Relaxed structures: P-62m Yb3Si5(10-10) on P-3m1 Ge2As2Te5(0001)

1 cell of Yb3Si5(10-10) on 2 of Ge2As2Te5(0001), with [0001] along [11-20]; the film is strained by +3.9% and −2.1% in the plane and +0.2% along its normal. The learned potential PET-MAD placed the film on the substrate, for up to three pairs of terminations. DFT then relaxed up to 6 Å on each side of the interface, with the rest of the substrate held and the rest of the film rigid, and the same atoms of each slab alone.

The interface (8 As, 8 Ge, 10 Si, 20 Te and 6 Yb atoms), relaxed in r2SCAN+rVV10:
52
Lattice="4.111 0 0 0 7.1205 0 0 0 56" pbc="T T F"
Te 2.057 1.187 6.586
Te 0.001 4.747 6.586
As 0.001 0.002 8.151
As 2.056 3.562 8.151
Te 0.004 2.375 9.977
Te 2.06 5.935 9.977
Ge 2.056 1.187 11.675
Ge 0 4.747 11.675
Te 0 0 13.448
Te 2.056 3.56 13.448
Ge 0 2.373 15.222
Ge 2.056 5.934 15.222
Te 2.056 1.187 16.923
Te 0 4.747 16.923
As 0 0 18.789
As 2.056 3.56 18.789
Te 0 2.373 20.323
Te 2.056 5.934 20.323
Te 2.056 1.187 23.459
Te 0 4.747 23.459
As 0 0 24.993
As 2.056 3.56 24.993
Te 0 2.373 26.859
Te 2.056 5.934 26.859
Ge 2.056 1.187 28.56
Ge 0 4.747 28.56
Te 0 0 30.334
Te 2.056 3.56 30.334
Ge 0 2.373 32.107
Ge 2.056 5.934 32.107
Te 2.055 1.175 33.871
Te 0 4.772 33.863
As 2.055 3.484 35.371
As 4.11 6.928 35.956
Te 0 2.407 37.281
Te 2.055 5.901 37.541
Yb 2.056 1.5 39.393
Si 0 4.019 39.38
Si 0 0.215 41.079
Yb 2.056 4.993 41.222
Si 0 2.643 41.276
Yb 2.056 1.39 43.086
Si 0 6.168 43.118
Si 0 3.751 43.337
Si 0 0.411 45.046
Yb 2.056 5.097 45.056
Yb 2.053 1.665 47.015
Si 4.108 3.983 47.072
Si 0.001 6.358 47.087
Si 4.102 0.483 49.091
Si 4.109 2.85 49.135
Yb 2.055 5.204 49.159

The strained slab of P-62m Yb3Si5(10-10) alone (10 Si and 6 Yb atoms), relaxed in r2SCAN+rVV10:
16
Lattice="4.111 0 0 0 7.1205 0 0 0 24" pbc="T T F"
Si 0.003 3.681 7.152
Yb 2.059 1.598 7.301
Si 0.003 0.215 8.981
Yb 2.059 4.923 9.059
Si 0.003 2.634 9.185
Yb 2.059 1.332 11.024
Si 0.003 6.077 11.001
Si 0.004 3.693 11.258
Si 0.003 0.266 12.972
Yb 2.059 4.952 12.982
Yb 2.056 1.52 14.941
Si 0 3.838 14.998
Si 0.004 6.213 15.013
Si 4.106 0.338 17.017
Si 0.002 2.705 17.061
Yb 2.058 5.059 17.085

The interface (8 As, 8 Ge, 10 Si, 20 Te and 6 Yb atoms), relaxed in r2SCAN+rVV10:
52
Lattice="4.111 0 0 0 7.1205 0 0 0 57.6" pbc="T T F"
Te 2.057 1.187 7.147
Te 0.001 4.747 7.147
As 0.001 0.002 8.711
As 2.056 3.562 8.711
Te 0.004 2.375 10.537
Te 2.06 5.935 10.537
Ge 2.056 1.187 12.235
Ge 0 4.747 12.235
Te 0 0 14.009
Te 2.056 3.56 14.009
Ge 0 2.373 15.782
Ge 2.056 5.934 15.782
Te 2.056 1.187 17.484
Te 0 4.747 17.484
As 0 0 19.35
As 2.056 3.56 19.35
Te 0 2.373 20.884
Te 2.056 5.934 20.884
Te 2.056 1.187 24.019
Te 0 4.747 24.019
As 0 0 25.553
As 2.056 3.56 25.553
Te 0 2.373 27.419
Te 2.056 5.934 27.419
Ge 2.056 1.187 29.12
Ge 0 4.747 29.12
Te 0 0 30.894
Te 2.056 3.56 30.894
Ge 0 2.373 32.668
Ge 2.056 5.934 32.668
Te 0 4.681 34.322
Te 2.056 1.129 34.444
As 4.11 0.191 36.155
As 2.055 3.665 36.26
Te 0 2.426 37.737
Te 2.055 5.898 38.121
Si 2.055 2.659 40.396
Yb 4.11 5.001 40.404
Si 2.055 0.303 40.478
Yb 4.11 1.474 42.372
Si 2.055 3.858 42.379
Si 2.054 6.268 42.517
Si 2.055 2.547 44.331
Yb 4.11 4.929 44.358
Yb 4.11 1.383 46.209
Si 2.056 6.158 46.212
Si 2.055 3.81 46.302
Si 2.055 0.154 48.276
Si 2.052 2.534 48.293
Yb 0.001 4.936 48.443
Yb 0.001 1.357 50.211
Si 2.052 6.317 50.352

The strained slab of P-62m Yb3Si5(10-10) alone (10 Si and 6 Yb atoms), relaxed in r2SCAN+rVV10:
16
Lattice="4.111 0 0 0 7.1205 0 0 0 24" pbc="T T F"
Si 2.056 2.307 7.084
Si 2.057 7.006 7.113
Yb 0.001 4.709 7.189
Yb 0.001 1.149 9.059
Si 2.056 3.518 9.087
Si 2.056 5.932 9.248
Si 2.056 2.246 11.059
Yb 0.001 4.638 11.094
Yb 0 1.08 12.95
Si 2.055 3.507 13.043
Si 2.057 5.855 12.953
Si 2.053 2.231 15.034
Si 2.056 6.972 15.016
Yb 0.001 4.633 15.183
Yb 0.002 1.054 16.951
Si 2.053 6.014 17.093
